Relaxed surfaces of Ti2O3 (Pnma)

Miller indices refer to the conventional cell with roughly a = 7.8 Å, b = 2.9 Å, c = 8.2 Å. A slab's termination, or an adsorbate's site, needn't be the most stable one. Unless it was free, the lattice is the bulk crystal's, which may come from another functional.

A (013) slab (96 O and 64 Ti atoms), relaxed in r2SCAN+U:
160
Lattice="7.8459 0 0 0.0253 23.7904 0 0 0 21.4345" pbc="T T F"
O 2.477 4.053 5.318
O 2.575 15.93 5.338
O 1.546 9.983 5.412
O 1.547 21.885 5.375
Ti 1.645 2.577 6.113
Ti 4.044 4.596 6.144
Ti 4.127 16.614 6.112
O 5.881 17.634 6.052
Ti 2.387 20.402 6.143
Ti 7.801 22.472 6.141
O 0.38 0.956 6.177
O 3.622 6.912 6.242
Ti 2.395 8.535 6.218
Ti 7.792 10.524 6.196
O 0.483 12.864 6.232
Ti 1.726 14.523 6.203
O 3.542 18.732 6.247
O 4.974 2.819 6.304
O 6.875 20.729 6.328
O 6.894 8.781 6.371
O 5.066 14.734 6.373
O 5.779 5.582 6.6
O 6.087 11.563 6.623
O 6.069 23.453 6.584
O 2.907 0.98 6.664
O 7.702 3.54 6.724
O 1.092 6.955 6.74
O 2.964 12.93 6.747
O 1.025 18.878 6.678
O 4.189 21.311 6.709
Ti 6.529 1.771 6.802
O 4.171 9.461 6.78
Ti 6.605 13.647 6.775
O 7.737 15.405 6.766
Ti 5.392 19.506 6.836
Ti 5.317 7.658 6.942
Ti 7.568 17.345 6.856
Ti 4.206 23.253 6.948
Ti 7.644 5.449 7.01
Ti 4.223 11.398 7.017
Ti 3.806 2.475 8.004
Ti 3.936 14.41 8.038
Ti 2.458 18.421 8.043
Ti 0.125 20.36 7.995
Ti 1.501 0.603 8.101
O 1.75 2.585 8.077
O 3.56 4.738 8.141
Ti 0.161 8.492 8.057
Ti 1.519 12.526 8.134
O 3.63 16.663 8.09
O 2.156 20.477 8.09
O 0.408 22.583 8.143
Ti 2.484 6.535 8.162
O 2.183 8.604 8.154
O 0.413 10.711 8.187
O 1.863 14.588 8.21
O 6.822 18.606 8.247
O 4.852 0.747 8.362
O 6.925 6.769 8.369
O 4.903 12.678 8.427
O 0.956 17.01 8.55
O 1 5.082 8.645
O 2.938 22.917 8.602
O 7.434 1.274 8.7
O 2.961 11.062 8.664
O 7.459 13.212 8.726
O 4.304 19.148 8.715
O 5.643 3.275 8.768
Ti 7.716 3.376 8.839
Ti 5.426 5.343 8.791
O 4.33 7.252 8.78
O 6.183 9.307 8.811
Ti 4.103 21.211 8.833
O 6.195 21.185 8.785
Ti 4.106 9.34 8.927
Ti 6.399 11.394 8.923
O 5.618 15.328 8.868
Ti 7.701 15.305 8.895
Ti 6.387 23.249 8.861
Ti 5.399 17.373 9.138
Ti 2.476 16.22 9.799
Ti 3.744 0.463 10.01
Ti 0.175 18.288 10.042
Ti 1.477 22.199 10.015
O 1.668 0.496 10.127
Ti 2.425 4.46 10.147
Ti 0.135 6.427 10.098
Ti 1.489 10.344 10.076
Ti 3.773 12.382 10.104
O 2.258 18.266 10.068
O 3.521 2.551 10.157
O 2.209 6.528 10.169
O 0.417 8.528 10.238
O 1.681 12.408 10.152
O 3.572 14.445 10.222
O 0.417 20.382 10.211
O 6.851 4.721 10.292
O 4.938 10.676 10.336
O 4.915 22.532 10.274
O 6.92 16.583 10.387
O 2.973 20.915 10.51
O 0.926 3.034 10.569
O 2.999 9.056 10.576
O 1.054 14.987 10.692
O 6.012 19.005 10.728
O 5.667 1.199 10.784
Ti 5.367 3.268 10.776
O 4.291 5.065 10.796
Ti 6.35 9.199 10.837
O 7.468 11.01 10.794
O 5.72 13.116 10.847
O 4.246 16.93 10.846
Ti 6.357 21.068 10.804
O 7.463 22.882 10.751
Ti 7.689 1.311 10.88
O 6.101 7.218 10.861
Ti 4.045 7.328 10.933
Ti 7.75 13.233 10.942
Ti 5.418 15.172 10.893
Ti 3.94 19.183 10.899
Ti 0.207 4.354 11.928
Ti 3.653 22.195 11.92
Ti 2.533 2.145 11.994
Ti 3.67 10.34 11.99
Ti 1.322 8.032 12.136
Ti 2.482 14.087 12.1
Ti 0.306 16.248 12.082
O 3.68 0.342 12.157
O 6.759 2.848 12.198
O 0.149 6.264 12.214
O 3.686 12.283 12.229
O 0.138 18.188 12.171
Ti 1.27 19.946 12.163
O 4.912 20.663 12.191
O 2.072 4.222 12.337
O 4.945 8.823 12.274
O 6.85 14.716 12.259
O 1.788 22.03 12.313
O 1.807 10.14 12.354
O 0.956 1.022 12.567
O 2.877 6.984 12.633
O 1 12.863 12.608
O 2.809 18.859 12.564
Ti 5.455 1.268 12.719
O 4.229 2.891 12.696
O 4.333 14.861 12.689
Ti 6.149 19.07 12.734
O 7.392 20.729 12.706
Ti 0.083 23.07 12.741
Ti 3.807 5.207 12.793
Ti 6.206 7.226 12.825
O 7.471 8.847 12.761
Ti 0.075 11.12 12.797
Ti 5.488 13.192 12.795
Ti 3.748 16.979 12.824
O 1.994 15.957 12.887
O 6.329 23.611 13.526
O 5.374 5.75 13.62
O 6.328 11.709 13.561
O 5.3 17.663 13.599

A (013) slab with CO added as an adsorbate (1 C, 97 O and 64 Ti atoms, net moment 2 μB), relaxed in r2SCAN+U with the first 52 atoms held:
162
Lattice="7.8459 0 0 0.0253 23.7904 0 0 0 21.4345" pbc="T T F"
O 2.477 4.053 5.318
O 2.575 15.93 5.338
O 1.546 9.983 5.412
O 1.547 21.885 5.375
Ti 1.645 2.577 6.113
Ti 4.044 4.596 6.144
Ti 4.127 16.614 6.112
O 5.881 17.634 6.052
Ti 2.387 20.402 6.143
Ti 7.801 22.472 6.141
O 0.38 0.956 6.177
O 3.622 6.912 6.242
Ti 2.395 8.535 6.218
Ti 7.792 10.524 6.196
O 0.483 12.864 6.232
Ti 1.726 14.523 6.203
O 3.542 18.732 6.247
O 4.974 2.819 6.304
O 6.875 20.729 6.328
O 6.894 8.781 6.371
O 5.066 14.734 6.373
O 5.779 5.582 6.6
O 6.087 11.563 6.623
O 6.069 23.453 6.584
O 2.907 0.98 6.664
O 7.702 3.54 6.724
O 1.092 6.955 6.74
O 2.964 12.93 6.747
O 1.025 18.878 6.678
O 4.189 21.311 6.709
Ti 6.529 1.771 6.802
O 4.171 9.461 6.78
Ti 6.605 13.647 6.775
O 7.737 15.405 6.766
Ti 5.392 19.506 6.836
Ti 5.317 7.658 6.942
Ti 7.568 17.345 6.856
Ti 4.206 23.253 6.948
Ti 7.644 5.449 7.01
Ti 4.223 11.398 7.017
Ti 3.806 2.475 8.004
Ti 3.936 14.41 8.038
Ti 2.458 18.421 8.043
Ti 0.125 20.36 7.995
Ti 1.501 0.603 8.101
O 1.75 2.585 8.077
Ti 0.161 8.492 8.057
Ti 1.519 12.526 8.134
O 2.156 20.477 8.09
Ti 2.484 6.535 8.162
O 2.183 8.604 8.154
O 1.863 14.588 8.21
O 3.577 4.748 8.147
O 3.65 16.665 8.096
O 0.361 22.589 8.106
O 0.372 10.721 8.155
O 6.826 18.595 8.251
O 4.839 0.736 8.377
O 6.924 6.772 8.382
O 4.885 12.674 8.443
O 0.988 17.006 8.549
O 1.019 5.096 8.643
O 2.985 11.039 8.647
O 2.968 22.878 8.56
O 7.434 1.28 8.69
O 7.479 13.209 8.729
O 4.301 19.161 8.741
O 5.654 3.285 8.782
Ti 7.721 3.392 8.844
Ti 5.441 5.352 8.829
O 4.324 7.285 8.811
O 6.138 9.308 8.806
O 6.174 21.175 8.778
O 5.642 15.316 8.869
Ti 7.729 15.294 8.907
Ti 4.109 21.204 8.87
Ti 6.374 23.27 8.893
Ti 4.116 9.332 8.971
Ti 6.388 11.402 8.951
Ti 5.427 17.352 9.134
Ti 2.509 16.223 9.823
Ti 1.457 10.227 9.89
Ti 1.483 22.165 9.866
Ti 3.733 0.432 10.049
Ti 0.212 18.281 10.02
O 1.651 0.474 10.063
Ti 2.459 4.436 10.146
Ti 0.206 6.486 10.103
O 2.274 6.52 10.14
O 0.35 8.555 10.089
O 1.72 12.351 10.12
O 2.295 18.288 10.057
O 0.394 20.35 10.149
O 3.543 2.532 10.209
Ti 3.782 12.34 10.154
O 3.598 14.426 10.234
O 6.883 4.75 10.316
O 4.879 22.488 10.299
O 4.943 10.652 10.353
O 6.957 16.574 10.398
O 0.941 3.072 10.533
O 2.948 9.084 10.651
O 1.102 14.984 10.692
O 6.009 18.967 10.731
O 2.91 20.851 10.651
O 7.475 22.854 10.745
O 5.729 1.161 10.787
Ti 5.412 3.236 10.784
O 4.321 5.042 10.795
Ti 6.33 9.196 10.839
O 7.496 11.001 10.766
O 5.766 13.087 10.842
O 4.282 16.923 10.835
Ti 6.358 21.091 10.789
Ti 7.767 1.306 10.868
O 6.075 7.24 10.941
Ti 7.815 13.204 10.947
Ti 5.471 15.134 10.889
Ti 4.012 19.208 10.912
Ti 4.007 7.345 10.976
Ti 0.24 4.363 11.924
Ti 1.412 20.033 12.035
Ti 2.608 2.1 12.113
Ti 2.53 14.061 12.127
Ti 0.361 16.247 12.08
O 0.269 18.234 12.122
Ti 3.626 22.183 12.081
O 3.76 0.31 12.226
O 6.842 2.807 12.181
O 0.249 6.335 12.165
Ti 3.58 10.262 12.178
O 3.751 12.236 12.247
O 4.96 20.614 12.181
O 4.939 8.814 12.301
O 6.922 14.681 12.254
O 2.111 4.185 12.355
O 1.079 0.988 12.526
O 7.448 8.997 12.515
O 2.993 18.781 12.477
O 1.11 12.814 12.571
O 7.474 20.777 12.614
Ti 5.567 1.224 12.737
O 4.327 2.868 12.743
O 3.058 6.89 12.7
O 4.408 14.831 12.692
Ti 6.297 19.088 12.713
Ti 0.227 22.894 12.722
Ti 3.922 5.081 12.803
Ti 0.197 10.996 12.761
Ti 5.57 13.141 12.8
Ti 3.839 16.917 12.814
O 2.056 15.954 12.88
O 1.978 21.821 12.927
Ti 6.443 7.295 12.951
Ti 1.343 7.883 13.009
O 1.996 9.904 13.068
O 5.577 5.688 13.396
O 6.493 11.698 13.521
O 5.445 17.64 13.49
O 6.518 23.588 13.488
C 0.134 7.65 14.609
O 6.904 7.73 15.131

A (013) slab with CO added as an adsorbate (1 C, 97 O and 64 Ti atoms, net moment 2 μB), relaxed in r2SCAN+U with the first 52 atoms held:
162
Lattice="7.8459 0 0 0.0253 23.7904 0 0 0 21.4345" pbc="T T F"
O 2.477 4.053 5.318
O 2.575 15.93 5.338
O 1.546 9.983 5.412
O 1.547 21.885 5.375
Ti 1.645 2.577 6.113
Ti 4.044 4.596 6.144
Ti 4.127 16.614 6.112
O 5.881 17.634 6.052
Ti 2.387 20.402 6.143
Ti 7.801 22.472 6.141
O 0.38 0.956 6.177
O 3.622 6.912 6.242
Ti 2.395 8.535 6.218
Ti 7.792 10.524 6.196
O 0.483 12.864 6.232
Ti 1.726 14.523 6.203
O 3.542 18.732 6.247
O 4.974 2.819 6.304
O 6.875 20.729 6.328
O 6.894 8.781 6.371
O 5.066 14.734 6.373
O 5.779 5.582 6.6
O 6.087 11.563 6.623
O 6.069 23.453 6.584
O 2.907 0.98 6.664
O 7.702 3.54 6.724
O 1.092 6.955 6.74
O 2.964 12.93 6.747
O 1.025 18.878 6.678
O 4.189 21.311 6.709
Ti 6.529 1.771 6.802
O 4.171 9.461 6.78
Ti 6.605 13.647 6.775
O 7.737 15.405 6.766
Ti 5.392 19.506 6.836
Ti 5.317 7.658 6.942
Ti 7.568 17.345 6.856
Ti 4.206 23.253 6.948
Ti 7.644 5.449 7.01
Ti 4.223 11.398 7.017
Ti 3.806 2.475 8.004
Ti 3.936 14.41 8.038
Ti 2.458 18.421 8.043
Ti 0.125 20.36 7.995
Ti 1.501 0.603 8.101
O 1.75 2.585 8.077
Ti 0.161 8.492 8.057
Ti 1.519 12.526 8.134
O 2.156 20.477 8.09
Ti 2.484 6.535 8.162
O 2.183 8.604 8.154
O 1.863 14.588 8.21
O 3.559 4.725 8.136
O 3.64 16.668 8.093
O 0.36 22.599 8.115
O 0.415 10.711 8.186
O 6.821 18.615 8.247
O 4.803 0.717 8.414
O 6.926 6.766 8.368
O 4.908 12.683 8.426
O 0.999 5.08 8.637
O 0.975 17.028 8.568
O 2.947 22.891 8.586
O 7.437 1.276 8.692
O 2.967 11.06 8.664
O 7.464 13.216 8.728
O 4.3 19.162 8.741
O 5.634 3.252 8.775
Ti 7.706 3.38 8.833
Ti 5.43 5.327 8.791
O 4.333 7.245 8.779
O 6.186 9.304 8.811
O 6.141 21.181 8.794
Ti 4.112 9.337 8.928
Ti 6.403 11.396 8.925
Ti 7.717 15.321 8.911
O 5.639 15.354 8.883
Ti 4.087 21.193 8.869
Ti 6.371 23.26 8.901
Ti 5.421 17.401 9.163
Ti 2.501 16.236 9.81
Ti 1.473 22.119 9.865
O 0.347 20.426 10.032
Ti 3.744 0.376 10.132
O 1.664 0.462 10.06
Ti 0.139 6.415 10.096
Ti 1.495 10.338 10.073
O 1.687 12.406 10.149
Ti 3.78 12.386 10.105
O 2.304 18.286 10.078
Ti 0.232 18.362 10.063
O 3.515 2.506 10.197
Ti 2.43 4.429 10.152
O 2.216 6.512 10.165
O 0.423 8.52 10.237
O 3.586 14.45 10.22
O 6.85 4.705 10.292
O 4.944 10.675 10.338
O 4.92 22.487 10.31
O 6.946 16.628 10.419
O 0.92 3.043 10.518
O 3.006 9.046 10.575
O 2.913 20.921 10.596
O 1.073 14.999 10.698
O 7.48 22.866 10.721
O 5.726 1.151 10.803
Ti 5.379 3.224 10.793
O 4.296 5.032 10.803
Ti 6.357 9.192 10.836
O 7.476 11.006 10.794
O 5.731 13.121 10.843
O 4.258 16.932 10.848
O 6.026 19.061 10.785
Ti 6.347 21.027 10.805
Ti 7.76 1.292 10.865
O 6.107 7.207 10.859
Ti 4.05 7.314 10.93
Ti 7.762 13.24 10.938
Ti 5.445 15.175 10.889
Ti 3.937 19.185 10.974
Ti 0.23 4.335 11.911
Ti 3.679 10.333 11.99
Ti 2.612 2.075 12.093
Ti 1.333 8.015 12.132
Ti 2.481 14.077 12.108
Ti 0.32 16.257 12.083
O 0.29 18.263 12.142
Ti 3.576 22.106 12.063
O 3.765 0.283 12.193
O 6.822 2.813 12.2
O 0.162 6.245 12.208
O 3.696 12.277 12.228
O 4.925 20.663 12.207
O 2.087 4.152 12.343
O 4.951 8.811 12.272
O 6.871 14.708 12.258
O 1.816 10.128 12.356
O 7.476 20.883 12.445
O 1.089 0.997 12.526
O 2.885 6.958 12.627
O 1.009 12.854 12.604
O 4.311 2.841 12.721
O 4.351 14.846 12.69
O 2.875 18.803 12.691
Ti 0.21 22.899 12.695
Ti 5.564 1.228 12.753
Ti 3.814 5.181 12.793
Ti 6.216 7.212 12.822
O 7.483 8.832 12.759
Ti 0.086 11.1 12.795
Ti 5.504 13.182 12.794
Ti 3.795 16.914 12.835
O 1.995 15.941 12.902
Ti 6.517 19.124 12.996
Ti 1.35 19.855 13.033
O 1.983 21.774 13.032
O 5.36 17.688 13.394
O 6.539 23.594 13.492
O 5.38 5.734 13.611
O 6.34 11.694 13.553
C 7.77 19.364 14.583
O 1.027 19.69 15.026

A (013) slab with CO added as an adsorbate (1 C, 97 O and 64 Ti atoms, net moment 4 μB), relaxed in r2SCAN+U with the first 52 atoms held:
162
Lattice="7.8459 0 0 0.0253 23.7904 0 0 0 21.4345" pbc="T T F"
O 2.477 4.053 5.318
O 2.575 15.93 5.338
O 1.546 9.983 5.412
O 1.547 21.885 5.375
Ti 1.645 2.577 6.113
Ti 4.044 4.596 6.144
Ti 4.127 16.614 6.112
O 5.881 17.634 6.052
Ti 2.387 20.402 6.143
Ti 7.801 22.472 6.141
O 0.38 0.956 6.177
O 3.622 6.912 6.242
Ti 2.395 8.535 6.218
Ti 7.792 10.524 6.196
O 0.483 12.864 6.232
Ti 1.726 14.523 6.203
O 3.542 18.732 6.247
O 4.974 2.819 6.304
O 6.875 20.729 6.328
O 6.894 8.781 6.371
O 5.066 14.734 6.373
O 5.779 5.582 6.6
O 6.087 11.563 6.623
O 6.069 23.453 6.584
O 2.907 0.98 6.664
O 7.702 3.54 6.724
O 1.092 6.955 6.74
O 2.964 12.93 6.747
O 1.025 18.878 6.678
O 4.189 21.311 6.709
Ti 6.529 1.771 6.802
O 4.171 9.461 6.78
Ti 6.605 13.647 6.775
O 7.737 15.405 6.766
Ti 5.392 19.506 6.836
Ti 5.317 7.658 6.942
Ti 7.568 17.345 6.856
Ti 4.206 23.253 6.948
Ti 7.644 5.449 7.01
Ti 4.223 11.398 7.017
Ti 3.806 2.475 8.004
Ti 3.936 14.41 8.038
Ti 2.458 18.421 8.043
Ti 0.125 20.36 7.995
Ti 1.501 0.603 8.101
O 1.75 2.585 8.077
Ti 0.161 8.492 8.057
Ti 1.519 12.526 8.134
O 2.156 20.477 8.09
Ti 2.484 6.535 8.162
O 2.183 8.604 8.154
O 1.863 14.588 8.21
O 3.562 4.734 8.143
O 3.641 16.668 8.093
O 0.368 22.586 8.11
O 0.416 10.712 8.187
O 6.818 18.613 8.247
O 4.834 0.735 8.368
O 6.928 6.762 8.373
O 4.908 12.683 8.426
O 1.003 5.079 8.645
O 0.972 17.028 8.566
O 2.945 22.89 8.585
O 7.429 1.272 8.693
O 2.967 11.06 8.664
O 7.464 13.216 8.728
O 5.646 3.263 8.774
Ti 7.721 3.372 8.837
Ti 5.432 5.328 8.794
O 4.333 7.249 8.78
O 6.188 9.304 8.812
O 4.291 19.167 8.752
O 6.114 21.174 8.767
Ti 4.113 9.337 8.928
Ti 6.403 11.395 8.926
Ti 7.717 15.32 8.91
O 5.638 15.352 8.881
Ti 4.067 21.197 8.877
Ti 6.353 23.25 8.854
Ti 5.416 17.396 9.16
Ti 2.498 16.237 9.809
Ti 1.424 22.153 9.907
Ti 3.74 0.412 10.04
O 0.31 20.42 10.024
O 1.666 0.507 10.076
Ti 2.435 4.444 10.148
Ti 0.142 6.412 10.102
Ti 1.496 10.336 10.072
Ti 3.779 12.384 10.104
O 2.297 18.282 10.081
Ti 0.226 18.359 10.061
O 3.529 2.523 10.161
O 2.218 6.516 10.17
O 0.425 8.518 10.238
O 1.687 12.406 10.15
O 3.585 14.45 10.221
O 6.862 4.695 10.307
O 4.945 10.675 10.338
O 4.902 22.483 10.296
O 6.943 16.625 10.417
O 0.945 3.017 10.564
O 3.008 9.047 10.576
O 2.896 20.922 10.602
O 1.07 14.999 10.696
O 7.474 22.885 10.694
O 5.684 1.159 10.759
Ti 7.71 1.282 10.837
Ti 5.381 3.225 10.79
O 4.303 5.037 10.795
Ti 6.361 9.19 10.838
O 7.478 11.005 10.794
O 5.731 13.12 10.843
O 4.255 16.931 10.845
O 6.018 19.051 10.78
Ti 6.313 21.013 10.768
O 6.111 7.204 10.86
Ti 4.054 7.316 10.934
Ti 7.761 13.239 10.938
Ti 5.443 15.175 10.888
Ti 3.927 19.193 10.967
Ti 0.228 4.324 11.93
Ti 2.567 2.098 11.983
Ti 3.68 10.331 11.991
Ti 1.338 8.011 12.135
Ti 2.481 14.075 12.105
Ti 0.317 16.258 12.083
O 0.283 18.267 12.14
Ti 3.582 22.117 12.056
O 3.687 0.287 12.168
O 6.815 2.772 12.188
O 0.165 6.241 12.212
O 3.696 12.277 12.228
O 4.924 20.649 12.201
O 2.093 4.177 12.346
O 4.955 8.811 12.274
O 6.87 14.708 12.257
O 1.818 10.127 12.357
O 7.497 20.917 12.444
O 1.015 0.831 12.5
O 2.893 6.957 12.63
O 1.009 12.854 12.606
Ti 0.295 22.851 12.61
Ti 5.507 1.175 12.706
O 4.268 2.844 12.675
O 4.35 14.846 12.691
O 2.873 18.795 12.691
Ti 3.824 5.172 12.79
Ti 6.221 7.208 12.823
O 7.487 8.829 12.761
Ti 0.088 11.101 12.795
Ti 5.504 13.18 12.793
Ti 3.796 16.907 12.832
O 1.994 15.941 12.898
Ti 6.501 19.132 12.977
Ti 1.348 19.836 13.036
O 1.984 21.759 13.064
O 6.486 23.513 13.313
O 5.36 17.689 13.382
O 5.396 5.72 13.605
O 6.339 11.692 13.553
C 7.746 19.352 14.568
O 1.007 19.647 15.023

A (013) slab with CO added as an adsorbate (1 C, 97 O and 64 Ti atoms, net moment 2 μB), relaxed in r2SCAN+U with the first 52 atoms held:
162
Lattice="7.8459 0 0 0.0253 23.7904 0 0 0 21.4345" pbc="T T F"
O 2.477 4.053 5.318
O 2.575 15.93 5.338
O 1.546 9.983 5.412
O 1.547 21.885 5.375
Ti 1.645 2.577 6.113
Ti 4.044 4.596 6.144
Ti 4.127 16.614 6.112
O 5.881 17.634 6.052
Ti 2.387 20.402 6.143
Ti 7.801 22.472 6.141
O 0.38 0.956 6.177
O 3.622 6.912 6.242
Ti 2.395 8.535 6.218
Ti 7.792 10.524 6.196
O 0.483 12.864 6.232
Ti 1.726 14.523 6.203
O 3.542 18.732 6.247
O 4.974 2.819 6.304
O 6.875 20.729 6.328
O 6.894 8.781 6.371
O 5.066 14.734 6.373
O 5.779 5.582 6.6
O 6.087 11.563 6.623
O 6.069 23.453 6.584
O 2.907 0.98 6.664
O 7.702 3.54 6.724
O 1.092 6.955 6.74
O 2.964 12.93 6.747
O 1.025 18.878 6.678
O 4.189 21.311 6.709
Ti 6.529 1.771 6.802
O 4.171 9.461 6.78
Ti 6.605 13.647 6.775
O 7.737 15.405 6.766
Ti 5.392 19.506 6.836
Ti 5.317 7.658 6.942
Ti 7.568 17.345 6.856
Ti 4.206 23.253 6.948
Ti 7.644 5.449 7.01
Ti 4.223 11.398 7.017
Ti 3.806 2.475 8.004
Ti 3.936 14.41 8.038
Ti 2.458 18.421 8.043
Ti 0.125 20.36 7.995
Ti 1.501 0.603 8.101
O 1.75 2.585 8.077
Ti 0.161 8.492 8.057
Ti 1.519 12.526 8.134
O 2.156 20.477 8.09
Ti 2.484 6.535 8.162
O 2.183 8.604 8.154
O 1.863 14.588 8.21
O 3.559 4.73 8.142
O 3.653 16.681 8.102
O 0.386 22.579 8.112
O 0.414 10.712 8.187
O 6.824 18.607 8.256
O 4.839 0.737 8.371
O 6.925 6.768 8.367
O 4.907 12.683 8.425
O 0.996 5.081 8.639
O 0.976 17.019 8.561
O 2.962 22.884 8.568
O 7.441 1.27 8.695
O 2.965 11.062 8.664
O 7.462 13.215 8.727
O 4.295 19.192 8.735
O 5.64 3.258 8.774
Ti 7.711 3.376 8.829
Ti 5.43 5.326 8.79
O 4.331 7.248 8.779
O 6.184 9.306 8.81
O 6.133 21.182 8.755
Ti 4.109 9.337 8.927
Ti 6.401 11.394 8.923
Ti 7.713 15.315 8.909
O 5.634 15.353 8.884
Ti 4.103 21.207 8.878
Ti 6.373 23.266 8.883
Ti 5.414 17.414 9.187
Ti 2.496 16.236 9.813
Ti 1.414 22.11 9.861
Ti 3.745 0.448 10.032
O 0.323 20.389 10.028
O 1.679 0.453 10.095
Ti 0.136 6.415 10.097
Ti 1.491 10.338 10.073
Ti 3.778 12.385 10.104
Ti 0.238 18.338 10.052
O 2.301 18.29 10.059
O 3.532 2.517 10.2
Ti 2.429 4.434 10.154
O 2.213 6.514 10.166
O 0.419 8.522 10.236
O 1.684 12.407 10.151
O 3.582 14.449 10.223
O 6.848 4.709 10.295
O 4.94 10.675 10.337
O 4.915 22.51 10.282
O 6.948 16.619 10.413
O 0.918 3.042 10.523
O 2.922 20.949 10.538
O 3.002 9.048 10.574
O 1.069 14.991 10.698
O 7.525 22.842 10.73
O 5.72 1.149 10.773
Ti 5.374 3.24 10.8
O 4.289 5.041 10.813
Ti 6.352 9.192 10.835
O 7.472 11.006 10.792
O 5.726 13.12 10.843
O 5.983 19.015 10.779
Ti 6.309 20.999 10.773
Ti 7.757 1.288 10.877
O 6.102 7.21 10.859
Ti 4.045 7.316 10.93
Ti 7.756 13.233 10.937
Ti 5.435 15.177 10.888
O 4.244 16.933 10.863
Ti 3.925 19.224 10.944
Ti 0.224 4.336 11.912
Ti 3.674 10.332 11.989
Ti 3.597 22.136 12.035
Ti 2.592 2.078 12.105
Ti 1.323 8.023 12.133
Ti 2.478 14.071 12.105
Ti 0.319 16.246 12.08
O 0.275 18.252 12.126
O 3.732 0.289 12.187
O 6.809 2.809 12.19
O 0.155 6.249 12.208
O 3.691 12.278 12.226
O 4.889 20.669 12.197
O 2.078 4.165 12.348
O 4.946 8.813 12.272
O 6.862 14.709 12.258
O 1.81 10.131 12.353
O 7.421 20.87 12.456
O 1.046 0.978 12.552
O 2.875 6.969 12.631
O 1.002 12.851 12.606
O 2.858 18.819 12.637
Ti 5.524 1.22 12.716
O 4.294 2.84 12.726
O 4.341 14.848 12.697
Ti 0.137 22.935 12.74
Ti 3.799 5.199 12.799
Ti 6.21 7.212 12.823
O 7.474 8.837 12.76
Ti 0.078 11.103 12.793
Ti 5.498 13.181 12.792
Ti 3.778 16.903 12.847
O 1.907 21.825 12.837
O 1.983 15.933 12.914
Ti 6.501 19.101 12.996
Ti 1.31 19.857 12.963
O 5.325 17.694 13.434
O 6.442 23.583 13.518
O 5.371 5.742 13.616
O 6.328 11.693 13.554
C 7.781 19.385 14.555
O 1.027 19.79 14.966
